Relaxed structures from a DFT study of an O vacancy in amorphous In-Ga-Zn oxide (In:Ga:Zn = 1:1:2)

They can include metastable forms and reference structures, such as a clean host or a free molecule. Learned potentials proposed many of the starting structures, and made any amorphous part.

A periodic cell (Ga18In18O89Zn36, charge +2), relaxed in HSE06:
161
Lattice="12.8108 0 0 0 12.8108 0 0 0 12.8108" pbc="T T T"
Ga 1.468 0.13 0.12
O 10.647 0.129 0.181
O 11.927 6.199 0.204
O 6.742 5.182 0.285
O 12.136 3.084 0.425
O 3.75 9.03 0.532
Ga 3.206 3.195 0.579
Zn 7.259 7.071 0.595
Ga 9.016 12.17 0.574
O 2.496 1.543 0.661
O 2.069 4.64 0.736
Zn 1.831 8.452 0.711
O 8.654 10.374 0.651
In 4.325 11.27 0.773
O 5.082 0.435 1.016
Ga 6.783 0.902 1.131
Ga 10.617 3.617 1.31
O 4.444 5.97 1.411
Ga 11.448 9.786 1.451
O 7.238 2.665 1.634
O 0.631 12.609 1.755
In 5.898 4.432 2.04
O 10.69 8.221 2.014
O 8.127 0.05 2.108
Ga 2.735 5.754 2.069
Zn 11.475 6.448 2.094
Zn 4.916 8.506 2.08
O 0.458 9.513 2.05
In 11.534 0.438 2.164
O 10.238 2.091 2.222
O 4.279 3.146 2.152
O 1.792 7.298 2.219
O 6.951 7.955 2.24
Zn 7.571 9.873 2.181
Zn 3.583 0.996 2.268
O 5.701 10.405 2.289
O 10.83 11.256 2.363
O 10.304 4.966 2.467
O 3.339 11.803 2.541
In 1.459 11.133 3.017
In 8.543 1.843 3.303
O 7.027 5.292 3.518
Ga 0.626 8.169 3.522
O 2.466 4.845 3.65
Zn 5.041 11.558 3.644
O 12.636 6.387 3.803
Zn 9.987 8.338 3.773
Zn 9.042 5.058 3.892
O 4.686 7.947 3.921
Zn 9.787 11.431 3.917
Zn 3.599 3.328 4.032
O 8.678 9.793 4.025
O 2.932 1.519 4.111
O 11.807 0.599 4.224
O 5.952 0.457 4.263
In 6.651 7.298 4.264
O 1.938 9.22 4.404
Ga 0.849 4.944 4.458
O 0.112 3.269 4.61
O 8.951 0.312 4.719
O 11.923 8.681 4.686
In 0.913 1.223 4.751
O 9.574 6.72 4.787
O 8.413 3.319 4.855
O 1.302 11.969 4.858
Ga 3.352 8.241 5.11
Zn 4.267 0.702 5.338
Zn 6.698 4.198 5.254
O 4.208 11.495 5.425
Ga 7.266 0.161 5.501
O 4.821 3.71 5.501
Zn 10.71 0.322 5.783
In 11.44 6.648 5.78
O 2.849 6.656 5.775
O 10.396 11.017 5.813
O 6.934 8.744 5.86
Ga 8.429 9.983 5.902
Zn 4.389 5.587 6.043
O 6.295 6.029 6.001
Ga 11.704 9.758 6.199
In 2.318 10.833 6.219
O 0.436 5.353 6.253
O 7.249 11.347 6.343
Zn 5.476 10.351 6.367
In 12.301 3.296 6.632
O 3.667 9.222 6.7
O 0.864 1.639 6.788
Zn 8.751 2.568 6.796
O 7.201 1.369 6.863
O 10.617 1.901 6.969
O 0.392 10.314 7.081
O 4.123 1.237 7.189
O 11.126 8.229 7.188
O 10.927 5.184 7.27
Zn 1.915 6.103 7.349
Zn 6.936 7.362 7.251
Zn 4.243 3.188 7.43
O 8.895 9.735 7.714
O 3.554 4.97 7.822
Zn 2.251 1.063 7.984
O 8.081 3.892 8.094
Zn 9.266 5.333 8.212
O 2.283 11.833 8.271
In 5.879 0.864 8.388
O 5.428 10.771 8.359
O 8.482 7.07 8.506
Ga 9.855 8.38 8.519
Zn 4.383 9.005 8.519
Ga 0.487 11.324 8.611
O 5.61 7.565 8.691
Zn 11.48 1.479 8.761
O 12.48 3.311 8.777
In 7.503 10.772 8.818
O 0.923 6.719 8.908
O 5.447 2.84 9.029
O 11.978 12.478 9.016
In 12.133 5.372 9.055
Zn 4.588 5.92 9.108
O 2.551 2.159 9.539
Ga 6.928 3.783 9.527
Zn 3.895 11.545 9.458
O 7.382 12.693 9.517
Zn 1.271 3.354 9.911
O 10.32 5.213 10.08
O 4.75 0.317 10.18
O 6.239 5.381 10.179
O 10.587 8.323 10.216
O 0.343 10.402 10.228
In 7.151 7.347 10.258
O 7.681 9.347 10.281
O 3.642 9.601 10.262
O 10.444 1.692 10.454
Zn 4.174 2.214 10.546
Zn 8.863 0.53 10.645
Ga 1.704 6.58 10.613
Zn 9.722 3.44 10.676
O 3.483 6.326 10.693
O 0.723 4.958 10.834
O 9.623 11.477 10.808
O 7.832 2.912 10.853
Zn 12.291 8.76 11.012
In 11.636 11.788 11.109
Zn 1.987 10.105 11.189
Zn 6.223 12.346 11.235
O 0.231 0.439 11.636
O 1.23 8.095 11.645
In 9.272 9.536 11.633
Ga 4.761 9.106 11.717
O 5.79 7.603 11.907
O 4.332 3.519 11.981
In 10.204 6.133 11.969
O 8.605 7.385 12.02
O 5.558 10.728 12
Zn 11.611 1.68 12.074
In 4.873 5.593 12.076
O 7.668 0.322 12.344
O 11.401 9.903 12.413
O 2.462 11.45 12.481
O 9.618 4.161 12.61
Zn 7.737 3.572 12.664
Zn 0.314 4.676 12.763

A periodic cell (Ga18In18O89Zn36, charge +2), relaxed in r2SCAN:
161
Lattice="12.8108 0 0 0 12.8108 0 0 0 12.8108" pbc="T T T"
Ga 1.454 0.134 0.073
O 10.635 0.131 0.121
O 6.744 5.18 0.249
O 11.945 6.218 0.172
O 12.144 3.092 0.4
Ga 3.197 3.193 0.539
O 3.736 9.017 0.498
Ga 9.002 12.174 0.544
O 2.477 1.546 0.636
Zn 7.27 7.062 0.573
O 8.637 10.377 0.63
O 2.084 4.666 0.678
Zn 1.813 8.459 0.673
In 4.315 11.256 0.747
O 5.062 0.442 0.97
Ga 6.766 0.906 1.102
Ga 10.608 3.636 1.266
O 4.454 6.017 1.398
Ga 11.425 9.789 1.409
O 7.233 2.673 1.597
O 0.618 12.604 1.711
In 5.895 4.438 2.019
Ga 2.737 5.766 2.037
O 10.655 8.22 1.961
Zn 4.904 8.439 2.027
O 0.435 9.505 2.002
O 8.114 0.046 2.083
In 11.521 0.453 2.118
O 4.267 3.147 2.117
Zn 11.469 6.459 2.054
Zn 3.58 0.995 2.236
O 10.217 2.103 2.168
O 1.783 7.305 2.188
O 6.957 7.95 2.205
Zn 7.551 9.876 2.15
O 5.681 10.38 2.262
O 10.808 11.263 2.32
O 10.299 4.98 2.44
O 3.333 11.808 2.522
In 1.445 11.126 2.982
In 8.527 1.855 3.276
O 7.031 5.286 3.503
Ga 0.614 8.169 3.486
O 2.464 4.842 3.61
Zn 5.031 11.527 3.623
Zn 9.95 8.355 3.716
O 12.618 6.383 3.769
Zn 9.031 5.058 3.859
O 4.698 7.936 3.891
Zn 9.748 11.453 3.861
Zn 3.604 3.331 4.004
O 8.647 9.807 3.985
O 2.926 1.524 4.071
O 5.937 0.455 4.208
O 11.777 0.603 4.19
In 6.688 7.307 4.246
Ga 0.852 4.949 4.433
O 1.931 9.224 4.37
O 0.098 3.275 4.56
O 11.897 8.691 4.632
O 8.938 0.314 4.693
In 0.898 1.228 4.708
O 9.509 6.749 4.74
O 8.42 3.329 4.843
O 1.282 11.97 4.83
Ga 3.356 8.24 5.07
Zn 4.258 0.706 5.293
Zn 6.702 4.194 5.252
O 4.216 11.5 5.405
Ga 7.242 0.165 5.463
O 4.818 3.716 5.473
O 2.83 6.649 5.726
In 11.409 6.646 5.72
Zn 10.695 0.314 5.756
O 10.371 11.011 5.769
O 6.933 8.766 5.853
Ga 8.448 10.002 5.884
Zn 4.386 5.6 6.004
O 6.294 6.029 5.989
O 0.429 5.356 6.231
Ga 11.691 9.757 6.159
In 2.315 10.834 6.191
Zn 5.487 10.345 6.343
O 7.257 11.362 6.338
In 12.264 3.299 6.589
O 3.674 9.216 6.668
O 7.153 1.391 6.812
O 0.82 1.625 6.76
Zn 8.732 2.553 6.772
O 10.588 1.887 6.941
O 0.38 10.303 7.046
O 4.076 1.244 7.139
O 10.889 5.166 7.202
Zn 6.925 7.374 7.23
O 11.121 8.218 7.15
Zn 1.909 6.122 7.316
Zn 4.213 3.19 7.398
O 8.911 9.741 7.702
O 3.535 4.972 7.782
Zn 2.215 1.067 7.946
O 8.047 3.881 8.049
Zn 9.234 5.319 8.158
O 2.269 11.836 8.245
In 5.83 0.836 8.34
O 5.416 10.805 8.335
O 8.472 7.062 8.469
Ga 9.853 8.364 8.489
Zn 4.381 9.018 8.489
Ga 0.47 11.325 8.576
Zn 11.481 1.485 8.726
O 12.457 3.312 8.747
O 5.596 7.568 8.665
In 7.518 10.8 8.805
O 0.917 6.747 8.865
O 5.413 2.828 8.998
In 12.121 5.39 8.993
O 11.948 12.477 8.967
Zn 4.576 5.918 9.06
Zn 3.864 11.539 9.448
O 2.525 2.161 9.503
Ga 6.905 3.76 9.496
O 7.357 12.73 9.498
Zn 1.253 3.363 9.887
O 10.296 5.214 10.016
O 6.218 5.367 10.143
O 4.708 0.314 10.166
In 7.144 7.333 10.229
O 10.584 8.27 10.197
O 3.624 9.597 10.226
O 0.321 10.401 10.195
O 7.652 9.344 10.252
O 10.44 1.693 10.42
Zn 4.15 2.21 10.517
Zn 8.832 0.57 10.619
Zn 9.729 3.448 10.631
O 3.476 6.338 10.648
Ga 1.694 6.589 10.575
O 9.576 11.479 10.741
O 7.836 2.894 10.818
O 0.7 4.969 10.795
Zn 12.28 8.754 10.98
In 11.601 11.803 11.068
Zn 1.967 10.107 11.157
Zn 6.196 12.355 11.207
O 0.224 0.457 11.582
O 1.219 8.105 11.611
In 9.246 9.537 11.605
Ga 4.753 9.1 11.678
O 4.333 3.512 11.944
In 10.226 6.17 11.9
O 5.785 7.598 11.887
Zn 11.614 1.706 12.031
In 4.864 5.594 12.041
O 8.591 7.391 11.991
O 5.558 10.722 11.966
O 7.651 0.325 12.312
O 11.377 9.905 12.368
O 2.45 11.448 12.444
Zn 7.74 3.574 12.625
O 9.621 4.184 12.56
Zn 0.318 4.687 12.732

A periodic cell (Ga18In18O89Zn36, charge +2), relaxed in HSE06:
161
Lattice="12.8108 0 0 0 12.8108 0 0 0 12.8108" pbc="T T T"
Ga 1.455 0.132 0.083
O 10.633 0.129 0.143
O 11.913 6.201 0.169
O 6.73 5.186 0.251
O 12.122 3.085 0.392
Ga 3.192 3.198 0.545
O 3.737 9.034 0.497
Ga 9.004 12.172 0.545
O 2.482 1.546 0.627
Zn 7.245 7.075 0.56
O 8.64 10.377 0.615
O 2.053 4.641 0.705
Zn 1.818 8.455 0.676
In 4.312 11.275 0.737
O 5.069 0.439 0.98
Ga 6.77 0.906 1.093
Ga 10.602 3.62 1.274
O 4.431 5.968 1.376
Ga 11.434 9.789 1.416
O 7.225 2.669 1.597
O 0.616 12.607 1.716
In 5.885 4.433 2.004
Ga 2.722 5.757 2.035
O 10.677 8.224 1.98
Zn 4.902 8.514 2.046
O 0.444 9.516 2.015
O 8.11 0.052 2.074
In 11.521 0.442 2.126
O 4.265 3.146 2.118
Zn 11.461 6.45 2.059
Zn 7.559 9.877 2.147
Zn 3.571 1 2.233
O 10.222 2.092 2.183
O 1.779 7.301 2.183
O 6.938 7.959 2.206
O 5.689 10.409 2.256
O 10.811 11.261 2.323
O 10.29 4.968 2.432
O 3.326 11.807 2.505
In 1.446 11.136 2.981
In 8.53 1.843 3.269
O 7.013 5.292 3.484
Ga 0.613 8.172 3.486
O 2.454 4.85 3.618
Zn 5.028 11.564 3.609
Zn 9.977 8.337 3.74
O 12.623 6.389 3.767
Zn 9.029 5.06 3.859
O 4.669 7.946 3.884
Zn 9.786 11.431 3.89
Zn 3.585 3.33 3.998
O 8.671 9.795 3.994
O 2.919 1.521 4.076
O 5.941 0.462 4.229
O 11.794 0.604 4.185
In 6.633 7.296 4.228
Ga 0.836 4.947 4.423
O 1.926 9.223 4.368
O 0.1 3.272 4.574
O 8.941 0.314 4.686
In 0.9 1.226 4.715
O 11.911 8.684 4.653
O 8.399 3.32 4.821
O 9.562 6.721 4.753
O 1.284 11.97 4.823
Ga 3.338 8.244 5.076
Zn 6.683 4.197 5.221
Zn 4.257 0.709 5.304
O 4.194 11.502 5.39
Ga 7.255 0.162 5.465
O 4.806 3.709 5.469
O 2.836 6.661 5.744
In 11.429 6.651 5.747
Zn 10.702 0.324 5.751
O 6.916 8.742 5.823
O 10.397 11.028 5.782
Ga 8.408 9.978 5.866
Zn 4.373 5.586 6.01
O 6.279 6.028 5.966
O 0.423 5.356 6.218
Ga 11.696 9.762 6.165
In 2.305 10.838 6.183
Zn 5.459 10.357 6.332
O 7.234 11.347 6.306
In 12.289 3.299 6.596
O 3.656 9.227 6.663
O 7.191 1.368 6.829
O 0.849 1.64 6.752
Zn 8.74 2.57 6.76
O 10.606 1.905 6.934
O 0.386 10.311 7.049
O 4.111 1.239 7.155
O 10.915 5.187 7.236
Zn 6.92 7.361 7.215
O 11.115 8.232 7.154
Zn 1.9 6.107 7.316
Zn 4.224 3.19 7.402
O 8.882 9.736 7.675
O 3.538 4.973 7.789
Zn 2.237 1.065 7.947
O 8.069 3.894 8.058
Zn 9.253 5.336 8.175
O 2.272 11.837 8.237
O 5.416 10.774 8.325
In 5.867 0.867 8.353
O 8.468 7.072 8.469
Ga 9.842 8.382 8.482
Zn 4.37 9.008 8.485
Ga 0.478 11.326 8.577
Zn 11.468 1.482 8.725
O 12.468 3.313 8.742
O 5.596 7.567 8.657
In 7.493 10.775 8.782
O 0.908 6.722 8.876
O 5.435 2.843 8.996
In 12.12 5.374 9.021
O 11.969 12.482 8.98
Zn 4.573 5.922 9.074
Zn 3.883 11.549 9.423
O 2.544 2.171 9.495
Ga 6.916 3.786 9.492
O 7.37 12.695 9.482
Zn 1.258 3.356 9.878
O 10.306 5.215 10.044
O 4.738 0.32 10.147
O 6.225 5.384 10.143
In 7.138 7.349 10.222
O 10.574 8.323 10.181
O 7.669 9.349 10.243
O 3.631 9.604 10.227
O 0.331 10.405 10.193
O 10.432 1.694 10.418
Zn 4.162 2.217 10.512
Zn 8.853 0.527 10.611
Zn 9.71 3.441 10.64
Ga 1.69 6.582 10.58
O 3.469 6.33 10.659
O 7.819 2.917 10.818
O 0.71 4.96 10.801
O 9.613 11.474 10.76
Zn 12.277 8.763 10.977
In 11.624 11.791 11.072
Zn 1.975 10.108 11.154
Zn 6.212 12.349 11.2
O 0.219 0.443 11.599
O 1.217 8.098 11.61
In 9.258 9.54 11.597
Ga 4.748 9.11 11.682
O 4.317 3.523 11.947
In 10.191 6.136 11.932
O 5.777 7.606 11.872
Zn 11.599 1.683 12.038
In 4.861 5.596 12.041
O 8.592 7.389 11.985
O 5.548 10.73 11.967
O 7.658 0.322 12.308
O 11.388 9.906 12.378
O 2.452 11.455 12.443
Zn 7.725 3.577 12.629
O 9.607 4.165 12.574
Zn 0.299 4.678 12.73

A periodic cell (Ga18In18O89Zn36, charge +2), relaxed in r2SCAN:
161
Lattice="12.8108 0 0 0 12.8108 0 0 0 12.8108" pbc="T T T"
O 11.989 6.28 0.118
Ga 1.496 0.09 0.197
O 6.755 5.091 0.228
O 10.756 0.168 0.251
O 12.212 3.151 0.35
Ga 9.068 12.16 0.271
O 3.799 8.991 0.538
Ga 3.161 3.186 0.602
Zn 7.361 6.941 0.564
O 2.575 1.485 0.684
Zn 1.851 8.521 0.703
O 8.716 10.378 0.718
O 2.033 4.623 0.847
In 4.36 11.206 0.892
O 5.132 0.383 1.166
Ga 6.835 0.858 1.17
Ga 10.688 3.676 1.225
O 4.456 5.979 1.337
Ga 11.421 9.84 1.475
O 7.295 2.636 1.645
Zn 4.997 8.282 1.931
O 0.678 12.628 1.858
O 8.295 0.027 2.039
In 5.896 4.414 2.016
Zn 11.465 6.493 1.99
O 10.65 8.248 1.951
O 0.431 9.529 2.044
O 4.265 3.153 2.137
Ga 2.756 5.831 2.069
Zn 7.478 9.815 2.073
In 11.56 0.432 2.247
O 10.358 2.173 2.223
O 1.805 7.359 2.191
O 7.055 7.876 2.163
Zn 3.62 0.955 2.352
O 10.307 5.008 2.388
O 5.652 10.289 2.392
O 10.912 11.248 2.542
O 3.336 11.766 2.657
In 1.439 11.091 3.103
In 8.647 1.949 3.272
O 7.101 5.236 3.448
Zn 9.224 11.581 3.393
Ga 0.555 8.156 3.478
O 12.581 6.4 3.698
O 4.774 7.649 3.711
Zn 9.918 8.451 3.686
O 2.529 5.129 3.781
Zn 9.079 5.083 3.829
Zn 4.854 11.307 3.85
Zn 3.44 3.482 3.91
O 8.561 9.846 3.958
O 2.928 1.632 4.114
In 6.785 7.239 4.235
O 11.865 0.74 4.316
O 1.861 9.124 4.421
O 5.665 0.163 4.518
O 11.818 8.718 4.648
O 8.831 0.329 4.653
Ga 0.92 5.203 4.66
O 9.444 6.807 4.697
Ga 3.541 8.353 4.824
In 1.013 1.181 4.857
O 8.503 3.345 4.872
O 0.36 3.469 4.891
O 1.54 11.945 4.966
Zn 6.735 4.16 5.191
O 4.893 3.547 5.252
O 4.151 10.125 5.336
Zn 4.522 1.503 5.368
Ga 7.194 0.106 5.518
Zn 10.643 0.139 5.69
In 11.359 6.714 5.67
O 10.262 10.987 5.81
O 7.073 8.674 5.877
Ga 8.551 10.033 5.891
O 6.353 5.938 5.966
O 3.318 6.999 5.992
Zn 4.395 5.437 6.059
Ga 11.569 9.748 6.194
O 0.539 6.094 6.256
Zn 5.709 10.082 6.408
In 2.182 10.574 6.352
O 7.282 11.317 6.407
In 12.125 3.116 6.622
O 7.087 1.398 6.8
Zn 8.705 2.517 6.782
O 0.695 1.458 6.892
O 10.513 1.73 6.974
O 10.975 5.053 7.058
O 0.159 10.452 7.074
O 4.068 1.256 7.234
Zn 1.845 7.249 7.243
Zn 6.972 7.244 7.232
O 11.068 8.191 7.193
O 2.598 9.03 7.649
O 3.667 4.904 7.79
O 8.903 9.723 7.769
Zn 2.18 0.964 7.981
Zn 3.93 3.096 7.994
O 8.129 3.843 8.103
Zn 9.354 5.269 8.134
O 5.355 10.681 8.275
O 2.202 11.836 8.336
In 5.83 0.808 8.384
O 8.515 6.988 8.505
Ga 9.836 8.348 8.554
Zn 4.226 8.891 8.565
O 12.486 3.31 8.736
O 5.646 7.609 8.659
Ga 0.414 11.295 8.675
Zn 11.44 1.387 8.756
In 12.293 5.431 8.796
In 7.438 10.729 8.804
Zn 4.611 5.953 9.014
O 0.869 6.943 8.963
O 11.862 12.4 9.133
O 5.502 2.712 9.218
O 2.648 2.247 9.426
Zn 3.826 11.456 9.429
Ga 6.972 3.741 9.538
O 7.358 12.669 9.517
Zn 1.292 3.38 9.858
O 10.47 5.223 9.91
O 6.256 5.348 10.144
O 4.689 0.208 10.206
In 7.162 7.324 10.239
O 10.598 8.293 10.264
O 7.7 9.345 10.302
O 0.353 10.402 10.303
O 3.722 9.646 10.371
O 10.49 1.693 10.47
Zn 8.741 0.763 10.607
Zn 9.878 3.492 10.604
O 3.533 6.384 10.623
Ga 1.746 6.641 10.576
Zn 4.179 2.068 10.683
O 7.971 2.858 10.822
O 0.815 4.985 10.77
Zn 12.331 8.74 11.032
Zn 2.026 10.105 11.223
O 9.515 11.618 11.156
In 11.636 11.803 11.216
Zn 6.199 12.284 11.245
O 0.319 0.437 11.658
O 1.276 8.124 11.667
In 9.267 9.49 11.691
In 10.33 6.212 11.765
Ga 4.847 9.108 11.761
O 5.841 7.57 11.918
O 4.248 3.499 11.967
In 4.885 5.562 12.006
O 8.634 7.341 11.972
Zn 11.699 1.692 12.075
O 5.696 10.696 12.151
O 7.605 0.391 12.324
O 11.397 9.915 12.423
O 9.695 4.228 12.512
Zn 7.846 3.547 12.643
O 2.474 11.383 12.607
Zn 0.374 4.758 12.691

A periodic cell (Ga18In18O89Zn36, charge +2), relaxed in HSE06:
161
Lattice="12.8108 0 0 0 12.8108 0 0 0 12.8108" pbc="T T T"
O 11.962 6.257 0.122
Ga 1.499 0.089 0.202
O 6.744 5.09 0.232
O 10.752 0.166 0.263
O 12.191 3.144 0.347
Ga 9.076 12.148 0.284
Zn 7.333 6.954 0.55
O 3.796 9.003 0.528
Ga 3.164 3.19 0.605
O 2.574 1.489 0.679
Zn 1.855 8.509 0.699
O 8.706 10.369 0.697
O 2.022 4.609 0.853
In 4.357 11.219 0.881
O 5.139 0.377 1.166
Ga 6.841 0.845 1.174
Ga 10.684 3.657 1.244
O 4.442 5.941 1.323
Ga 11.43 9.836 1.478
O 7.291 2.62 1.656
Zn 4.995 8.349 1.944
O 0.68 12.626 1.859
O 8.292 0.018 2.043
In 5.89 4.415 2.009
Zn 11.454 6.485 2
O 10.661 8.252 1.964
O 4.271 3.152 2.134
Ga 2.748 5.825 2.062
O 0.437 9.538 2.058
Zn 7.492 9.807 2.084
In 11.568 0.424 2.247
O 10.363 2.157 2.242
O 1.812 7.36 2.188
O 7.037 7.877 2.165
Zn 3.612 0.956 2.344
O 10.297 4.994 2.388
O 5.656 10.309 2.377
O 10.908 11.252 2.521
O 3.331 11.762 2.642
In 1.443 11.098 3.102
In 8.647 1.945 3.268
O 7.086 5.246 3.435
Zn 9.243 11.582 3.41
Ga 0.559 8.16 3.476
O 12.587 6.415 3.678
O 4.743 7.665 3.697
Zn 9.94 8.437 3.707
O 2.512 5.114 3.765
Zn 9.077 5.094 3.837
Zn 4.846 11.319 3.84
Zn 3.437 3.477 3.901
O 8.578 9.844 3.953
O 2.914 1.628 4.113
In 6.726 7.233 4.222
O 11.886 0.718 4.306
O 1.859 9.126 4.419
O 5.668 0.169 4.524
O 8.828 0.341 4.65
Ga 0.902 5.204 4.631
O 9.507 6.785 4.717
O 11.83 8.722 4.663
Ga 3.527 8.357 4.831
In 1.012 1.175 4.862
O 8.485 3.339 4.856
O 0.328 3.483 4.894
O 1.546 11.94 4.962
O 4.884 3.545 5.244
Zn 6.72 4.167 5.167
O 4.143 10.127 5.327
Zn 4.512 1.501 5.365
Ga 7.195 0.111 5.518
Zn 10.647 0.155 5.683
In 11.383 6.728 5.702
O 7.066 8.666 5.845
O 10.253 10.993 5.812
O 6.35 5.944 5.949
Ga 8.54 10.036 5.879
O 3.326 7.001 5.99
Zn 4.394 5.436 6.069
O 0.546 6.113 6.212
Ga 11.564 9.762 6.194
In 2.169 10.566 6.344
Zn 5.707 10.082 6.388
O 7.27 11.313 6.379
In 12.156 3.136 6.645
O 7.117 1.383 6.816
Zn 8.716 2.531 6.775
O 0.738 1.495 6.881
O 10.538 1.752 6.969
O 11.011 5.077 7.109
O 0.154 10.471 7.072
O 4.1 1.252 7.24
Zn 1.835 7.241 7.231
Zn 6.971 7.252 7.218
O 11.057 8.219 7.195
O 2.597 9.026 7.623
O 3.69 4.901 7.798
O 8.87 9.722 7.753
Zn 2.208 0.959 7.976
Zn 3.947 3.094 7.998
O 8.156 3.846 8.123
Zn 9.367 5.285 8.152
O 5.361 10.65 8.264
O 2.204 11.833 8.331
In 5.859 0.832 8.393
O 8.514 7 8.504
Ga 9.824 8.369 8.55
Zn 4.217 8.889 8.564
O 12.496 3.311 8.747
O 5.648 7.606 8.653
Ga 0.419 11.299 8.675
Zn 11.421 1.383 8.757
In 7.42 10.713 8.799
In 12.275 5.414 8.864
Zn 4.618 5.951 9.032
O 0.865 6.903 8.965
O 11.879 12.407 9.145
O 5.521 2.722 9.218
O 2.664 2.252 9.42
Zn 3.847 11.461 9.408
Ga 6.984 3.754 9.543
O 7.364 12.646 9.506
Zn 1.304 3.377 9.852
O 10.459 5.224 9.956
O 4.713 0.214 10.188
O 6.271 5.356 10.15
In 7.158 7.335 10.229
O 10.584 8.347 10.248
O 7.707 9.346 10.296
O 0.356 10.407 10.301
O 3.721 9.652 10.366
O 10.48 1.691 10.47
Zn 8.754 0.724 10.612
Zn 9.849 3.48 10.622
O 3.528 6.37 10.635
Ga 1.746 6.635 10.578
Zn 4.189 2.076 10.675
O 7.953 2.86 10.831
O 0.824 4.977 10.779
Zn 12.323 8.751 11.025
Zn 2.028 10.109 11.22
O 9.537 11.616 11.164
In 11.645 11.795 11.218
Zn 6.207 12.285 11.246
O 0.309 0.421 11.677
O 1.269 8.118 11.661
In 9.273 9.493 11.68
In 10.287 6.168 11.821
Ga 4.84 9.113 11.757
O 5.833 7.574 11.901
O 4.245 3.503 11.97
In 4.883 5.56 12.009
O 8.633 7.34 11.967
Zn 11.687 1.676 12.081
O 5.675 10.701 12.141
O 7.614 0.377 12.332
O 11.403 9.921 12.429
O 9.677 4.199 12.537
O 2.479 11.392 12.601
Zn 7.826 3.537 12.654
Zn 0.364 4.745 12.697

A periodic cell (Ga18In18O89Zn36, charge +2), relaxed in r2SCAN:
161
Lattice="12.8108 0 0 0 12.8108 0 0 0 12.8108" pbc="T T T"
O 11.971 6.313 0.03
Ga 1.472 0.127 0.102
O 10.729 0.182 0.211
O 12.183 3.181 0.325
O 6.726 5.149 0.29
Ga 9.042 12.178 0.255
O 3.709 8.96 0.548
Ga 3.194 3.179 0.561
Zn 7.316 7.009 0.59
O 2.529 1.513 0.664
O 2.085 4.654 0.705
O 8.662 10.397 0.691
Zn 1.783 8.411 0.757
In 4.301 11.21 0.807
O 5.119 0.376 1.082
Ga 6.812 0.886 1.178
Ga 10.672 3.719 1.215
O 4.404 6.046 1.471
Ga 11.475 9.88 1.454
O 7.27 2.67 1.632
O 0.613 12.595 1.723
Zn 11.305 6.586 1.811
O 10.632 8.318 1.945
O 8.285 0.047 2.014
O 0.455 9.485 2.044
O 4.269 3.141 2.138
In 5.876 4.438 2.064
Ga 2.673 5.715 2.12
Zn 4.874 8.285 2.067
Zn 7.448 9.836 2.052
In 11.518 0.458 2.189
O 10.285 2.209 2.153
O 1.596 7.191 2.229
O 6.96 7.912 2.202
Zn 3.619 0.972 2.278
O 5.609 10.295 2.305
O 10.411 5.056 2.442
O 10.885 11.255 2.499
O 3.315 11.788 2.568
In 1.421 11.116 3.003
In 8.613 1.985 3.27
Zn 9.216 11.648 3.376
O 7.048 5.298 3.5
Ga 0.582 8.127 3.607
O 2.488 4.818 3.708
Zn 9.915 8.613 3.677
Zn 4.992 11.458 3.669
Zn 9.035 5.134 3.775
Zn 3.628 3.306 4.044
O 4.745 7.882 3.977
O 8.515 9.933 3.962
O 2.954 1.5 4.107
O 5.892 0.396 4.211
O 11.782 0.742 4.223
O 12.763 6.417 4.292
In 6.82 7.363 4.289
O 1.93 9.172 4.427
O 8.869 0.385 4.64
O 9.304 6.925 4.604
O 11.791 8.787 4.594
In 0.932 1.214 4.74
O 0.24 3.303 4.681
Ga 1.038 4.985 4.838
O 8.504 3.419 4.854
O 1.26 11.937 4.853
Ga 3.359 8.181 5.115
Zn 4.241 0.648 5.333
Zn 6.767 4.24 5.271
Ga 7.202 0.227 5.473
O 4.888 3.73 5.472
O 4.195 11.449 5.461
In 11.172 6.77 5.64
Zn 10.644 0.19 5.669
O 2.798 6.571 5.744
O 10.298 11.021 5.824
O 6.981 8.848 5.908
Ga 8.505 10.152 5.908
Zn 4.458 5.623 5.979
O 6.363 6.077 6.006
Ga 11.644 9.811 6.169
In 2.285 10.784 6.221
Zn 5.513 10.315 6.357
O 7.25 11.447 6.398
In 12.299 3.12 6.629
O 0.743 4.945 6.734
O 3.649 9.154 6.713
O 0.791 1.425 6.825
O 7.128 1.472 6.804
Zn 8.769 2.561 6.768
O 10.566 1.783 6.932
O 10.911 5.22 7.035
O 0.339 10.31 7.071
O 4.101 1.251 7.165
O 11.071 8.256 7.155
Zn 6.963 7.429 7.26
Zn 4.319 3.198 7.393
Zn 2.117 6.114 7.491
O 3.751 5.005 7.804
O 8.903 9.793 7.766
Zn 2.251 1.037 7.983
O 8.117 3.901 8.059
Zn 9.315 5.343 8.124
O 2.25 11.798 8.285
In 5.848 0.831 8.358
O 5.383 10.796 8.352
O 8.505 7.069 8.504
Ga 9.84 8.406 8.531
Zn 4.357 9.002 8.525
Ga 0.443 11.308 8.618
Zn 11.396 1.387 8.735
In 12.302 5.372 8.727
O 5.652 7.615 8.715
O 12.346 3.221 8.801
In 7.449 10.785 8.823
O 0.999 6.868 8.888
O 5.479 2.822 9.039
O 11.852 12.38 9.04
Zn 4.687 5.938 9.134
O 2.54 2.174 9.507
Ga 6.975 3.772 9.502
Zn 3.841 11.532 9.482
O 7.359 12.722 9.522
Zn 1.169 3.276 9.877
O 10.453 5.214 9.863
O 4.701 0.313 10.179
O 6.303 5.364 10.199
O 0.329 10.399 10.249
In 7.17 7.355 10.272
O 10.597 8.278 10.25
O 7.72 9.364 10.292
O 3.635 9.586 10.27
O 10.444 1.682 10.467
Zn 4.159 2.238 10.518
Zn 8.704 0.801 10.618
Zn 9.87 3.497 10.594
Ga 1.727 6.608 10.588
O 0.757 4.972 10.72
O 3.52 6.371 10.678
O 7.942 2.897 10.812
Zn 12.316 8.752 11.038
O 9.505 11.615 11.131
In 11.614 11.826 11.145
Zn 1.976 10.083 11.209
Zn 6.149 12.346 11.252
O 0.278 0.475 11.579
In 10.305 6.242 11.664
O 1.252 8.104 11.663
Ga 4.735 9.07 11.734
In 9.266 9.512 11.69
O 5.807 7.59 11.935
O 4.333 3.52 11.97
O 8.623 7.373 12.01
O 5.564 10.691 12.025
Zn 11.663 1.714 12.058
In 4.85 5.601 12.101
O 7.58 0.402 12.318
O 11.403 9.934 12.406
O 9.664 4.287 12.514
O 2.467 11.436 12.479
Zn 7.803 3.605 12.63
Zn 0.362 4.762 12.653
